Relaxed surfaces of MnReO5 (P-1)

Miller indices refer to the conventional cell with roughly a = 7.0 Å, b = 4.7 Å, c = 5.2 Å, alpha = 90.0°, beta = 100.4°, gamma = 70.5°. A slab's termination, or an adsorbate's site, needn't be the most stable one. Unless it was free, the lattice is the bulk crystal's, which may come from another functional.

A (100) slab (4 Mn, 20 O and 4 Re atoms), relaxed in r2SCAN:
28
Lattice="4.67 0 0 0.0601 5.1892 0 0 0 26.9587" pbc="T T F"
O 4.329 3.862 7.252
O 2.552 2.227 8.479
O 2.138 4.811 8.465
Re 3.541 3.692 8.731
Mn 1.151 1.07 9.147
O 0.232 2.664 9.607
O 4.33 0.02 9.696
O 2.714 3.78 10.884
O 2.112 1.124 10.98
Mn 1.263 2.707 11.52
Re 3.518 0.07 11.8
O 4.446 1.563 12.036
O 0.318 4.192 12.107
O 2.802 5.095 13.327
O 1.915 2.498 13.632
O 0.21 0.841 14.923
O 4.399 3.401 14.852
Re 1.139 2.334 15.159
Mn 3.454 4.886 15.439
O 2.544 1.28 15.979
O 2.002 3.813 16.075
O 0.326 2.384 17.263
O 4.484 4.93 17.352
Mn 3.505 1.334 17.811
Re 1.176 3.902 18.228
O 2.104 0.177 18.48
O 2.578 2.782 18.494
O 0.387 3.731 19.707

A (10-1) slab (6 Mn, 30 O and 6 Re atoms), relaxed in r2SCAN:
42
Lattice="4.67 0 0 2.3118 7.4115 0 0 0 30.0118" pbc="T T F"
O 1.419 4.438 6.962
Re 5.878 4.455 8.639
O 4.2 4.274 9.013
O 6.438 5.997 9.278
O 1.955 3.048 9.35
O 4.04 1.273 9.626
Mn 3.498 2.68 10.542
Mn 5.841 7.282 10.645
O 4.983 5.858 11.54
O 2.573 1.193 11.593
O 2.908 4.257 11.64
O 4.985 2.468 11.773
O 2.768 7.086 11.929
Re 3.603 5.517 12.653
Re 1.192 1.429 12.911
O 2.04 2.62 13.832
O 4.55 4.528 13.78
O 4.39 7.252 13.765
O 2.185 5.616 13.933
O 4.486 1.133 14.012
Mn 1.359 4.337 15.038
Mn 5.829 7.254 14.979
O 5.059 3.047 16.005
O 5.002 5.976 16.083
O 2.835 1.56 16.185
O 2.637 7.064 16.236
O 2.797 4.34 16.252
Re 3.683 2.751 17.105
Re 3.584 6.074 17.363
O 4.419 4.505 18.088
O 4.561 1.712 18.244
O 2.302 2.987 18.424
O 4.279 7.335 18.376
O 2.204 5.733 18.476
Mn 1.346 4.31 19.371
Mn 1.378 1.5 19.475
O 5.506 2.907 20.39
O 2.92 1.132 20.667
O 5.42 5.595 20.739
O 2.987 7.318 21.003
Re 5.98 7.137 21.378
O 5.769 7.153 23.054

A (-112) slab (10 Mn, 50 O and 10 Re atoms), relaxed in r2SCAN:
70
Lattice="7.7637 0 0 2.4627 9.2165 0 0 0 28.8015" pbc="T T F"
O 2.011 3.109 7.455
O 2.807 0.778 8.765
Re 2.003 2.324 8.949
O 5.457 1.13 9.281
O 8.097 2.083 9.429
O 8.008 6.043 9.374
Mn 6.707 9.159 9.841
O 2.921 3.271 10.075
O 2.638 6.816 10.17
Mn 6.891 0.693 10.269
O 5.332 7.763 10.283
O 8.259 8.351 10.571
O 3.205 9.18 10.94
Re 8.498 6.423 10.955
Re 3.887 7.556 11.28
O 1.417 4.853 11.427
O 3.966 0.947 11.569
O 4.237 5.643 11.692
O 7 6.249 11.876
Mn 2.971 4.031 12.009
O 6.576 1.538 12.097
O 1.532 2.403 12.392
O 1.959 7.236 12.429
O 4.548 3.276 12.537
Mn 5.688 4.847 12.521
O 4.55 8.01 12.88
O 7.171 3.883 12.965
Re 4.725 1.234 13.14
Re 7.867 2.256 13.366
O 7.753 8.803 13.456
O 2.666 4.694 13.836
O 0.343 0.436 13.858
O 3.32 1.257 14.146
Mn 9.308 7.9 14.112
O 5.918 2.014 14.394
O 5.216 5.464 14.385
O 7.814 6.222 14.632
Mn 4.288 8.794 14.667
O 8.469 2.783 14.942
O 3.028 7.042 14.92
O 5.843 7.892 15.322
Re 3.267 5.222 15.412
Re 6.409 6.244 15.638
O 3.963 3.596 15.813
O 9.047 8.686 15.898
O 6.587 4.203 16.241
O 1.411 0.243 16.349
Mn 5.447 2.631 16.257
O 1.838 5.074 16.386
O 4.558 5.94 16.681
Mn 8.163 3.447 16.77
O 4.134 1.23 16.902
O 6.898 1.836 17.087
O 7.168 6.531 17.209
O 1.953 2.624 17.352
Re 9.71 9.139 17.498
Re 2.637 1.055 17.824
O 2.628 7.514 17.837
O 5.338 8.344 18.207
Mn 4.243 6.785 18.509
O 8.266 8.932 18.495
O 0.733 0.661 18.608
O 8.214 4.208 18.704
Mn 6.89 7.536 18.937
O 3.038 5.396 19.35
O 3.127 1.435 19.405
O 5.678 6.348 19.497
Re 9.131 5.155 19.831
O 8.326 6.701 20.014
O 1.36 4.37 21.324

A (210) slab (8 Mn, 40 O and 8 Re atoms), relaxed in r2SCAN:
56
Lattice="5.1895 0 0 -1.474 9.4801 0 0 0 26.8432" pbc="T T F"
O 4.69 1.183 6.774
O -1.193 7.967 7.082
Re 0.038 0.03 7.89
O 3.456 5.45 8.022
Mn -0.175 6.512 7.968
O 1.268 7.566 7.988
O 0.891 4.965 8.334
O 1.53 0.533 8.56
O 2.713 2.975 8.639
Re 2.411 4.55 9.16
O 2.669 9.4 9.275
Mn 1.267 8.158 9.684
O -0.344 7.223 9.867
O 2.43 6.519 10.262
O 3.951 4.614 10.448
O 1.395 4.096 10.763
Mn -0.214 3.174 11.025
O 3.48 2.045 11.132
O 0.91 1.689 11.475
Re 3.868 6.582 11.452
O 1.105 9.059 11.473
O 3.683 8.197 12.058
Re 2.412 1.133 12.242
O 0.239 6.094 12.183
O 2.888 5.708 12.689
Mn 1.369 4.66 12.836
O -0.245 3.664 13.066
O 2.433 3.105 13.335
O 3.9 1.112 13.496
O 1.388 0.553 13.764
Mn 3.49 9.037 13.994
O 1.971 7.988 14.141
Re 3.921 3.084 14.588
O -0.569 7.602 14.647
O 1.176 5.5 14.772
O 0.233 2.528 15.355
O 3.754 4.637 15.358
Re 0.99 7.114 15.378
O 2.852 2.172 15.698
Mn 1.357 1.043 15.806
O 4.939 0.121 16.067
O 0.907 9.083 16.382
O 2.429 7.179 16.569
O 0.014 6.474 16.964
Mn 3.593 5.539 17.146
O 2.192 4.297 17.557
Re 2.448 9.147 17.67
O 3.62 1.242 18.19
O -0.382 3.681 18.279
O -1.221 8.731 18.495
O 3.592 6.13 18.842
O 1.403 8.248 18.809
Re 1.109 4.189 18.945
Mn -0.155 7.185 18.862
O 0.864 5.733 19.75
O 1.651 3.039 20.064

A (11-1) slab (8 Mn, 40 O and 8 Re atoms), relaxed in r2SCAN:
56
Lattice="6.9341 0 0 2.6602 6.4981 0 0 0 27.7438" pbc="T T F"
O 1.879 1.449 6.723
O 7.017 3.965 7.449
O 4.922 0.417 7.526
O 4.482 3.228 7.534
O 2.567 4.97 7.986
Re 7.812 5.297 8.203
Mn 5.687 2.2 8.251
Re 1.89 1.057 8.368
O 5.22 5.941 8.533
O 7.15 1.104 8.915
Mn 4.011 4.102 9.055
O 2.699 2.331 9.199
O 5.372 3.099 9.871
O 7.541 5.218 9.894
O 3.387 4.987 10.6
O 2.899 0.508 11.102
O 5.376 0.957 11.468
O 7.452 2.623 11.554
Mn 6.83 5.965 11.78
Re 5.759 2.637 11.899
O 3.609 2.933 12.073
O 5.54 4.522 12.088
Re 3.264 4.894 12.408
Mn 2.321 1.532 12.46
O 8.453 4.967 12.522
O 1.033 0.078 12.721
O 3.76 0.344 13.628
O 5.77 2.398 13.648
O 1.673 2.345 14.102
O 3.683 4.4 14.122
O 6.409 4.665 15.029
O 8.584 6.274 15.228
Mn 5.122 3.211 15.29
Re 6.839 6.347 15.341
O 1.903 0.221 15.662
O 3.833 1.811 15.677
Re 1.684 2.107 15.851
Mn 3.273 5.276 15.97
O 6.925 2.12 16.196
O 2.067 3.786 16.281
O 4.543 4.236 16.648
O 6.716 6.255 17.15
O 2.072 1.645 17.879
O 2.562 6.024 17.856
O 4.744 2.414 18.552
Mn 3.433 0.643 18.694
O 7.227 3.64 18.837
O 4.884 5.302 19.216
Re 5.552 3.688 19.383
Mn 1.756 2.544 19.5
Re 9.226 5.945 19.547
O 7.537 6.273 19.764
O 2.962 1.516 20.216
O 2.521 4.326 20.224
O 0.426 0.779 20.3
O 5.562 3.296 21.028

A (021) slab (10 Mn, 50 O and 10 Re atoms), relaxed in r2SCAN:
70
Lattice="6.9091 0 0 -3.3041 10.7431 0 0 0 27.1951" pbc="T T F"
O 1.52 10.273 7.107
O 4.661 3.313 8.702
Re 1.886 10.6 8.721
O 6.432 1.121 8.786
O -1.368 9.184 9.154
O 2.384 5.173 9.35
Mn 4.505 4.962 9.395
O 3.763 0.439 9.53
Mn -0.72 2.883 9.526
O 0.308 7.089 9.494
O 2.436 9.137 9.476
O -0.422 4.689 9.628
O 4.606 6.788 9.629
Re 1.139 5.781 10.438
Re -1.313 8.063 10.428
O 4.305 4.437 11.311
O 2.16 6.98 11.286
O 0.171 9.102 11.271
O 1.354 0.533 11.35
O -0.71 2.401 11.389
Mn 3.468 0.201 11.542
O -2.548 8.614 11.536
Mn 2.234 8.821 11.599
O 1.246 4.562 11.747
O -0.542 6.592 11.689
O 2.277 10.67 11.688
O 3.568 2.015 11.812
Re 0.139 1.072 12.469
Re 4.517 3.327 12.654
O 1.086 2.32 13.292
O -0.966 4.408 13.312
Mn -0.799 6.293 13.509
O 3.945 6.603 13.455
O 1.88 8.56 13.531
O 0.054 10.612 13.455
O 5.369 1.909 13.672
O 3.303 3.865 13.748
Mn 1.139 4.176 13.694
O -3.019 10.599 13.748
O 1.306 6.061 13.89
O -0.746 8.148 13.911
Re 2.732 7.142 14.548
Re 0.2 9.397 14.734
O 3.681 8.453 15.391
O 0.881 3.877 15.513
O -0.906 5.906 15.456
O 1.668 10.541 15.515
Mn 5.015 1.648 15.604
O 2.887 1.855 15.667
Mn -3.128 10.267 15.66
O 1.05 8.067 15.814
O 0.169 1.366 15.931
O 5.089 3.488 15.917
O 2.943 6.032 15.891
O -1.015 9.936 15.853
Re 1.653 2.405 16.775
Re -0.8 4.688 16.765
O 2.642 3.68 17.574
O 0.762 5.78 17.575
O 4.813 1.332 17.727
O 0.031 3.379 17.709
Mn 1.059 7.586 17.676
O 3.485 10.029 17.673
Mn 2.743 5.506 17.807
O 4.864 5.296 17.853
O 1.708 1.285 18.049
O 0.816 9.347 18.417
O 2.587 7.155 18.501
Re 2.059 10.611 18.481
O 5.728 0.196 20.095

A (010) slab (6 Mn, 30 O and 6 Re atoms), relaxed in r2SCAN:
42
Lattice="5.1895 0 0 -1.3658 6.7728 0 0 0 31.1658" pbc="T T F"
O -0.382 4.973 7.288
Re 0.043 5.305 8.89
O 1.558 6.136 8.928
O -1.138 6.383 9.637
O 0.147 3.815 9.787
O 2.618 4.128 10.629
Mn 2.666 5.945 10.856
O 1.331 1.612 11.619
Mn 1.181 3.724 11.574
O 1.044 5.864 11.693
O 3.809 6.071 12.46
O -0.404 3.556 12.623
Re 1.478 0.416 12.879
O 2.254 3.852 13.216
O 3.046 0.86 13.574
Re 3.808 4.322 13.902
O 0.498 1.215 14.134
O 0.136 5.491 14.328
O 2.827 5.617 15.009
O 4.006 3.137 15.138
Mn 4.168 0.962 15.223
Mn 1.228 5.415 15.935
O 1.389 3.241 16.019
O 2.569 0.76 16.149
O 0.07 0.886 16.83
O -0.292 5.163 17.024
Re 1.587 2.056 17.256
O 2.349 5.518 17.584
O 3.142 2.526 17.941
Re 3.917 5.962 18.279
O 0.61 2.822 18.534
O 1.587 0.307 18.698
O 4.351 0.514 19.464
O 4.065 4.766 19.539
Mn 4.213 2.654 19.584
Mn 2.729 0.433 20.302
O 2.777 2.251 20.528
O 0.058 2.564 21.372
O -0.023 6.768 21.52
O 3.836 0.241 22.226
Re 0.161 1.072 22.267
O 0.584 1.402 23.87
